Relaxed structures from a DFT study of interstitial N at the 90° Shockley partial in Si (Fd-3m)

They can include metastable forms and reference structures, such as a clean host or a free molecule. Learned potentials proposed many of the starting structures, and made any amorphous part.

The defect in the dipole's cell (NSi576, charge +1), relaxed in r2SCAN:
577
Lattice="18.8602 -18.9094 0.0129 21.0645 18.9094 -0.0214 0 0 15.3992" pbc="T T T"
Si 21.822 -15.347 0.014
Si 15.057 -13.003 0.009
Si 21.734 -12.99 0.013
Si 17.282 -12.207 0.013
Si 23.92 -12.162 0.014
Si 10.548 -9.853 0.017
Si 17.259 -9.84 0.012
Si 23.898 -9.821 0.013
Si 19.486 -9.054 0.013
Si 19.522 -6.693 0.016
Si 26.13 -6.704 0.013
Si 8.259 -5.877 0.009
Si 15.074 -5.894 0.008
Si 21.752 -5.903 0.015
Si 28.343 -5.946 0.038
Si 15.174 -3.528 0.008
Si 21.861 -3.544 0.018
Si 3.674 -2.754 0.013
Si 17.45 -2.757 0.011
Si 24.097 -2.753 0.015
Si 17.749 -0.409 0.02
Si 1.068 0.399 0.011
Si 19.99 0.398 0.006
Si 20.264 2.747 0.015
Si 27.001 2.726 0.006
Si 33.987 2.698 -0.003
Si 7.335 2.79 0.001
Si 13.745 2.89 0.02
Si 22.512 3.546 0.018
Si 36.207 3.537 -0.008
Si 15.956 3.597 0.012
Si 16.018 5.931 0.012
Si 22.618 5.905 0.011
Si 29.351 5.862 0.037
Si 18.228 6.705 0.007
Si 24.86 6.686 0.017
Si 31.603 6.655 0.001
Si 11.643 9.054 -0.005
Si 18.25 9.052 0.004
Si 24.892 9.052 0.006
Si 13.853 9.802 0.027
Si 20.456 9.848 -0.002
Si 27.127 9.836 0.015
Si 20.421 12.204 -0.01
Si 27.102 12.211 -0.001
Si 22.629 12.997 -0.01
Si 22.531 15.355 -0.019
Si 28.389 -3.603 0.062
Si 3.337 -0.396 0.072
Si 7.624 0.428 0.07
Si 29.304 3.473 0.077
Si 13.834 12.131 0.061
Si 30.593 -2.864 0.155
Si 13.352 0.609 0.268
Si 31.133 -0.642 0.796
Si 11.136 0.614 1.257
Si 33.348 -0.613 1.672
Si 11.722 -3.42 1.807
Si 37.642 0.396 1.849
Si 10.577 2.864 1.762
Si 16.31 -16.148 1.926
Si 18.514 -15.347 1.934
Si 18.415 -12.99 1.934
Si 25.02 -12.961 1.924
Si 13.893 -12.252 1.934
Si 20.624 -12.2 1.935
Si 13.892 -9.858 1.928
Si 20.595 -9.843 1.935
Si 27.186 -9.825 1.912
Si 16.133 -9.061 1.939
Si 29.405 -9.107 1.932
Si 9.43 -9.031 1.944
Si 22.804 -9.045 1.939
Si 29.403 -6.789 1.944
Si 16.17 -6.684 1.943
Si 22.834 -6.694 1.94
Si 9.436 -6.628 1.93
Si 18.418 -5.907 1.942
Si 25.049 -5.913 1.936
Si 11.689 -5.818 1.87
Si 25.138 -3.561 1.945
Si 4.831 -3.53 1.942
Si 18.525 -3.544 1.947
Si 33.751 -2.907 1.92
Si 20.777 -2.751 1.941
Si 14.062 -2.7 1.913
Si 21.042 -0.399 1.936
Si 27.585 -0.429 1.947
Si 23.304 0.399 1.905
Si 16.972 2.748 1.941
Si 23.615 2.748 1.939
Si 4.068 2.762 1.929
Si 32.72 3.388 1.925
Si 19.197 3.543 1.942
Si 25.901 3.514 1.95
Si 6.221 3.607 1.904
Si 12.712 3.724 1.925
Si 32.716 5.806 1.918
Si 19.3 5.897 1.933
Si 25.981 5.887 1.94
Si 12.735 6.031 1.934
Si 14.953 6.724 1.938
Si 21.522 6.698 1.935
Si 8.339 6.762 1.865
Si 14.959 9.049 1.946
Si 28.264 9.047 1.943
Si 21.557 9.058 1.927
Si 17.154 9.842 1.926
Si 23.78 9.851 1.928
Si 17.118 12.186 1.916
Si 23.755 12.215 1.919
Si 19.306 12.991 1.912
Si 25.977 13.014 1.923
Si 19.202 15.343 1.894
Si 21.387 16.147 1.898
Si 21.036 18.501 1.884
Si 31.596 -6.027 2.015
Si 27.351 -2.789 1.979
Si 7.055 -2.702 1.953
Si 14.536 -0.373 2.015
Si 4.469 0.416 1.992
Si 16.757 0.396 1.97
Si 30.371 2.656 2.043
Si 28.241 6.652 1.974
Si 31.58 -3.701 2.08
Si 6.783 -0.338 2.104
Si 29.769 0.355 2.376
Si 11.236 -0.341 3.467
Si 34.285 0.352 3.656
Si 9.464 3.679 3.696
Si 26.088 -9.075 3.844
Si 12.778 -9.026 3.846
Si 12.795 -6.626 3.825
Si 10.66 -2.646 3.755
Si 36.577 -0.416 3.762
Si 1.069 0.403 3.814
Si 26.509 0.375 3.839
Si 33.987 2.713 3.817
Si 13.686 2.779 3.832
Si 36.209 3.539 3.824
Si 9.447 6.003 3.767
Si 18.241 9.033 3.846
Si 20.447 9.838 3.849
Si 20.414 12.195 3.837
Si 27.144 12.264 3.846
Si 22.618 12.99 3.839
Si 22.514 15.347 3.826
Si 18.111 16.145 3.823
Si 19.637 -16.145 3.858
Si 21.825 -15.343 3.865
Si 15.064 -13.005 3.853
Si 21.728 -12.993 3.861
Si 17.287 -12.21 3.858
Si 23.921 -12.197 3.858
Si 10.548 -9.862 3.862
Si 23.888 -9.854 3.859
Si 17.263 -9.845 3.859
Si 19.489 -9.059 3.861
Si 19.524 -6.7 3.862
Si 26.092 -6.748 3.859
Si 28.307 -6.047 3.862
Si 15.059 -5.868 3.867
Si 21.748 -5.905 3.864
Si 8.322 -5.795 3.863
Si 28.33 -3.74 3.876
Si 34.826 -3.621 3.866
Si 15.134 -3.491 3.875
Si 21.852 -3.55 3.865
Si 8.309 -3.382 3.853
Si 3.65 -2.762 3.854
Si 24.076 -2.758 3.866
Si 17.43 -2.744 3.875
Si 3.31 -0.404 3.852
Si 17.73 -0.395 3.936
Si 24.294 -0.404 3.858
Si 13.435 0.423 3.908
Si 20 0.397 3.896
Si 20.273 2.748 3.868
Si 26.982 2.706 3.9
Si 7.289 2.892 3.856
Si 15.906 3.541 3.862
Si 22.521 3.545 3.864
Si 29.353 5.837 3.92
Si 15.999 5.89 3.859
Si 22.627 5.909 3.858
Si 31.606 6.643 3.853
Si 18.211 6.682 3.855
Si 24.87 6.696 3.86
Si 11.642 6.764 3.855
Si 11.64 9.082 3.862
Si 24.908 9.071 3.852
Si 13.86 9.8 3.873
Si 27.146 9.875 3.858
Si 13.849 12.123 3.898
Si 16.024 12.946 3.853
Si 30.464 -2.879 4.011
Si 29.316 3.438 3.989
Si 7.695 0.602 4.121
Si 29.894 -0.634 4.544
Si 9.9 0.605 5.123
Si 27.701 -0.618 5.575
Si 10.44 2.848 5.63
Si 11.713 -3.43 5.741
Si 33.435 -0.433 5.667
Si 37.703 0.402 5.683
Si 8.353 6.742 5.717
Si 19.225 15.342 5.746
Si 21.101 18.512 5.729
Si 16.298 -16.15 5.774
Si 18.505 -15.353 5.784
Si 18.411 -12.994 5.786
Si 25.017 -12.947 5.797
Si 13.942 -12.199 5.779
Si 20.62 -12.207 5.788
Si 20.587 -9.851 5.789
Si 13.917 -9.823 5.769
Si 27.193 -9.834 5.764
Si 22.795 -9.061 5.784
Si 29.4 -9.075 5.796
Si 9.429 -9.038 5.788
Si 16.154 -9.043 5.782
Si 29.401 -6.754 5.804
Si 16.185 -6.677 5.782
Si 22.819 -6.715 5.79
Si 9.434 -6.637 5.785
Si 31.608 -6.022 5.827
Si 18.432 -5.904 5.788
Si 25.029 -5.947 5.785
Si 11.684 -5.826 5.764
Si 25.091 -3.612 5.792
Si 4.811 -3.544 5.775
Si 18.541 -3.546 5.79
Si 27.299 -2.902 5.782
Si 33.71 -2.799 5.76
Si 7.022 -2.704 5.768
Si 14.024 -2.695 5.823
Si 20.792 -2.75 5.795
Si 21.077 -0.401 5.815
Si 4.294 0.407 5.811
Si 23.318 0.406 5.808
Si 16.959 2.744 5.793
Si 4.069 2.772 5.779
Si 23.603 2.757 5.798
Si 19.192 3.537 5.789
Si 25.874 3.534 5.802
Si 32.86 3.519 5.776
Si 6.228 3.628 5.799
Si 12.655 3.577 5.758
Si 12.702 5.922 5.766
Si 19.297 5.896 5.783
Si 25.972 5.902 5.792
Si 32.786 5.892 5.77
Si 14.919 6.674 5.781
Si 21.522 6.691 5.783
Si 28.225 6.68 5.812
Si 14.947 9.009 5.785
Si 21.555 9.051 5.775
Si 28.257 9.064 5.788
Si 17.149 9.805 5.771
Si 23.778 9.842 5.776
Si 17.131 12.146 5.759
Si 23.747 12.207 5.766
Si 19.311 12.984 5.761
Si 25.967 13.002 5.768
Si 21.408 16.15 5.754
Si 31.591 -3.7 5.865
Si 6.51 -0.372 5.878
Si 16.599 0.403 5.86
Si 30.639 2.691 5.883
Si 14.273 -0.335 5.954
Si 31.263 0.382 6.106
Si 9.805 -0.373 7.31
Si 34.833 -3.646 7.647
Si 10.407 -2.679 7.597
Si 36.73 -0.412 7.636
Si 26.81 0.338 7.598
Si 34.528 0.376 7.56
Si 9.46 3.671 7.589
Si 9.438 5.993 7.644
Si 19.632 -16.147 7.713
Si 21.821 -15.347 7.716
Si 15.072 -12.989 7.709
Si 21.734 -12.99 7.714
Si 17.294 -12.197 7.714
Si 23.92 -12.163 7.714
Si 10.551 -9.851 7.714
Si 17.265 -9.832 7.713
Si 23.898 -9.821 7.712
Si 12.788 -9.044 7.696
Si 19.492 -9.049 7.714
Si 26.106 -9.043 7.69
Si 12.818 -6.659 7.675
Si 19.526 -6.689 7.718
Si 26.13 -6.704 7.707
Si 8.258 -5.877 7.708
Si 15.076 -5.892 7.709
Si 21.756 -5.899 7.718
Si 28.344 -5.945 7.726
Si 28.392 -3.602 7.731
Si 8.182 -3.504 7.696
Si 15.175 -3.527 7.71
Si 21.865 -3.54 7.724
Si 3.675 -2.752 7.716
Si 17.452 -2.755 7.716
Si 24.103 -2.75 7.719
Si 17.756 -0.407 7.729
Si 24.479 -0.409 7.679
Si 1.064 0.399 7.725
Si 20 0.397 7.723
Si 20.267 2.747 7.719
Si 27.033 2.703 7.688
Si 34.02 2.711 7.697
Si 7.333 2.79 7.701
Si 13.743 2.89 7.72
Si 22.515 3.545 7.723
Si 29.335 3.456 7.736
Si 15.954 3.598 7.713
Si 36.227 3.555 7.693
Si 16.017 5.932 7.711
Si 22.619 5.904 7.713
Si 29.364 5.851 7.718
Si 11.643 6.734 7.686
Si 18.226 6.706 7.707
Si 24.861 6.685 7.717
Si 31.612 6.658 7.693
Si 11.643 9.056 7.694
Si 18.25 9.051 7.703
Si 24.892 9.052 7.706
Si 13.86 9.785 7.707
Si 20.456 9.849 7.699
Si 27.126 9.839 7.714
Si 13.852 12.107 7.717
Si 20.422 12.205 7.691
Si 27.1 12.213 7.699
Si 16.032 12.927 7.672
Si 22.628 13 7.693
Si 22.532 15.358 7.686
Si 18.119 16.133 7.665
Si 30.607 -2.884 7.817
Si 3.333 -0.395 7.778
Si 7.617 0.428 7.768
Si 13.349 0.608 7.968
Si 31.187 -0.639 8.235
Si 11.132 0.613 8.955
Si 33.351 -0.625 9.302
Si 11.721 -3.42 9.507
Si 10.576 2.864 9.461
Si 16.313 -16.145 9.635
Si 18.516 -15.343 9.639
Si 18.419 -12.986 9.637
Si 25.02 -12.96 9.625
Si 13.901 -12.243 9.632
Si 20.628 -12.196 9.637
Si 13.897 -9.851 9.628
Si 20.6 -9.839 9.636
Si 27.186 -9.825 9.611
Si 16.137 -9.056 9.64
Si 29.402 -9.102 9.632
Si 9.431 -9.031 9.64
Si 22.81 -9.039 9.639
Si 29.404 -6.78 9.639
Si 16.174 -6.68 9.644
Si 22.844 -6.689 9.641
Si 9.435 -6.628 9.628
Si 18.423 -5.904 9.644
Si 25.063 -5.906 9.635
Si 11.689 -5.818 9.569
Si 25.161 -3.553 9.645
Si 4.83 -3.53 9.645
Si 33.782 -2.912 9.586
Si 14.061 -2.7 9.612
Si 20.787 -2.748 9.647
Si 21.082 -0.398 9.643
Si 23.37 0.39 9.614
Si 37.672 0.4 9.608
Si 23.632 2.744 9.637
Si 4.068 2.763 9.631
Si 16.97 2.752 9.643
Si 32.748 3.411 9.613
Si 19.195 3.545 9.642
Si 25.922 3.499 9.635
Si 6.221 3.607 9.605
Si 12.71 3.725 9.625
Si 32.726 5.823 9.613
Si 19.299 5.9 9.634
Si 25.991 5.876 9.631
Si 12.734 6.031 9.633
Si 14.951 6.727 9.637
Si 21.521 6.699 9.635
Si 8.339 6.763 9.565
Si 28.267 9.042 9.637
Si 14.958 9.053 9.642
Si 21.556 9.059 9.627
Si 17.154 9.84 9.626
Si 23.779 9.851 9.628
Si 17.12 12.183 9.617
Si 23.754 12.215 9.621
Si 19.308 12.988 9.616
Si 25.977 13.014 9.624
Si 19.207 15.339 9.602
Si 21.39 16.146 9.609
Si 21.055 18.503 9.623
Si 31.623 -6.098 9.674
Si 31.649 -3.795 9.675
Si 18.532 -3.54 9.651
Si 27.387 -2.784 9.662
Si 7.054 -2.703 9.654
Si 14.532 -0.373 9.715
Si 27.677 -0.433 9.653
Si 4.468 0.416 9.697
Si 16.752 0.399 9.67
Si 30.407 2.702 9.716
Si 28.249 6.643 9.658
Si 6.783 -0.337 9.805
Si 29.916 0.385 9.852
Si 11.234 -0.341 11.165
Si 34.166 0.322 11.356
Si 9.465 3.68 11.396
Si 26.102 -9.059 11.544
Si 12.778 -9.024 11.545
Si 12.795 -6.625 11.525
Si 10.66 -2.647 11.455
Si 36.511 -0.425 11.478
Si 1.086 0.406 11.537
Si 33.962 2.7 11.521
Si 13.685 2.78 11.531
Si 36.193 3.529 11.527
Si 9.447 6.003 11.466
Si 31.608 6.65 11.548
Si 18.239 9.034 11.549
Si 24.91 9.066 11.547
Si 20.412 12.194 11.542
Si 27.146 12.26 11.544
Si 22.618 12.987 11.542
Si 22.514 15.344 11.533
Si 18.1 16.144 11.525
Si 19.641 -16.143 11.563
Si 21.828 -15.338 11.568
Si 15.055 -13.011 11.554
Si 21.733 -12.986 11.562
Si 17.282 -12.214 11.559
Si 23.928 -12.188 11.559
Si 10.549 -9.857 11.561
Si 17.262 -9.847 11.559
Si 23.898 -9.841 11.56
Si 19.49 -9.059 11.561
Si 19.53 -6.698 11.563
Si 26.115 -6.724 11.559
Si 28.335 -6.006 11.568
Si 15.059 -5.867 11.566
Si 21.757 -5.901 11.565
Si 8.322 -5.797 11.563
Si 28.366 -3.677 11.583
Si 34.816 -3.625 11.555
Si 15.133 -3.491 11.574
Si 21.869 -3.545 11.566
Si 8.309 -3.383 11.552
Si 30.613 -3.051 11.625
Si 3.65 -2.763 11.559
Si 24.104 -2.753 11.568
Si 17.429 -2.743 11.574
Si 3.321 -0.404 11.565
Si 17.731 -0.394 11.63
Si 24.381 -0.405 11.574
Si 13.432 0.424 11.606
Si 20.004 0.397 11.585
Si 26.636 0.373 11.58
Si 20.277 2.749 11.564
Si 27.001 2.718 11.599
Si 7.29 2.892 11.556
Si 15.903 3.547 11.562
Si 22.527 3.544 11.557
Si 29.358 5.843 11.611
Si 15.995 5.898 11.562
Si 22.63 5.908 11.554
Si 18.209 6.684 11.556
Si 24.875 6.691 11.551
Si 11.641 6.764 11.555
Si 11.638 9.084 11.561
Si 13.859 9.797 11.576
Si 20.445 9.838 11.551
Si 27.149 9.868 11.554
Si 13.847 12.117 11.601
Si 16.02 12.942 11.552
Si 29.321 3.446 11.673
Si 30.417 -0.767 11.831
Si 7.699 0.603 11.821
Si 9.903 0.606 12.824
Si 33.109 -0.506 13.291
N 29.497 -0.371 13.251
Si 10.442 2.848 13.329
Si 11.712 -3.431 13.44
Si 27.745 -0.555 13.437
Si 37.667 0.395 13.377
Si 8.353 6.742 13.416
Si 21.08 18.508 13.43
Si 16.287 -16.155 13.473
Si 18.498 -15.355 13.484
Si 18.408 -12.996 13.486
Si 25.019 -12.946 13.497
Si 13.93 -12.207 13.479
Si 20.619 -12.205 13.488
Si 13.912 -9.829 13.469
Si 20.59 -9.849 13.488
Si 27.191 -9.836 13.465
Si 22.801 -9.054 13.484
Si 29.396 -9.08 13.496
Si 9.429 -9.039 13.488
Si 16.149 -9.048 13.482
Si 29.392 -6.759 13.512
Si 16.183 -6.68 13.48
Si 22.83 -6.706 13.49
Si 9.434 -6.638 13.484
Si 31.602 -6.054 13.548
Si 18.43 -5.906 13.485
Si 25.046 -5.932 13.487
Si 11.683 -5.827 13.464
Si 25.125 -3.593 13.493
Si 4.815 -3.547 13.475
Si 18.54 -3.547 13.486
Si 27.342 -2.858 13.512
Si 33.686 -2.817 13.455
Si 7.025 -2.705 13.468
Si 14.022 -2.695 13.521
Si 20.793 -2.75 13.489
Si 21.078 -0.401 13.499
Si 4.31 0.409 13.515
Si 23.32 0.407 13.488
Si 16.958 2.745 13.489
Si 4.073 2.773 13.479
Si 23.603 2.757 13.493
Si 19.192 3.538 13.484
Si 25.873 3.539 13.498
Si 32.842 3.514 13.481
Si 6.231 3.629 13.499
Si 12.657 3.578 13.458
Si 12.702 5.922 13.465
Si 19.297 5.896 13.481
Si 25.971 5.904 13.488
Si 32.768 5.889 13.471
Si 14.917 6.683 13.487
Si 21.524 6.69 13.479
Si 28.226 6.676 13.511
Si 14.94 9.021 13.498
Si 21.556 9.05 13.474
Si 28.257 9.06 13.486
Si 17.145 9.809 13.475
Si 23.78 9.838 13.473
Si 17.121 12.151 13.465
Si 23.749 12.202 13.464
Si 19.304 12.985 13.463
Si 25.97 12.998 13.467
Si 19.208 15.342 13.45
Si 21.395 16.147 13.456
Si 31.59 -3.74 13.614
Si 6.52 -0.372 13.58
Si 16.596 0.404 13.553
Si 30.594 2.741 13.608
Si 14.271 -0.335 13.651
Si 30.844 0.419 14.079
Si 9.811 -0.372 15.011
Si 34.347 0.342 15.191
Si 10.409 -2.679 15.297
Si 36.613 -0.418 15.284
Si 26.71 0.371 15.348
Si 9.462 3.672 15.289
Si 9.439 5.994 15.344
Si 19.632 -16.148 15.408
Si 12.785 -9.046 15.396
Si 26.106 -9.043 15.391
Si 12.817 -6.661 15.375
Si 34.799 -3.635 15.369
Si 8.184 -3.505 15.396
Si 24.418 -0.405 15.383
Si 11.644 6.732 15.385
Si 16.016 12.935 15.377
Si 18.09 16.139 15.363
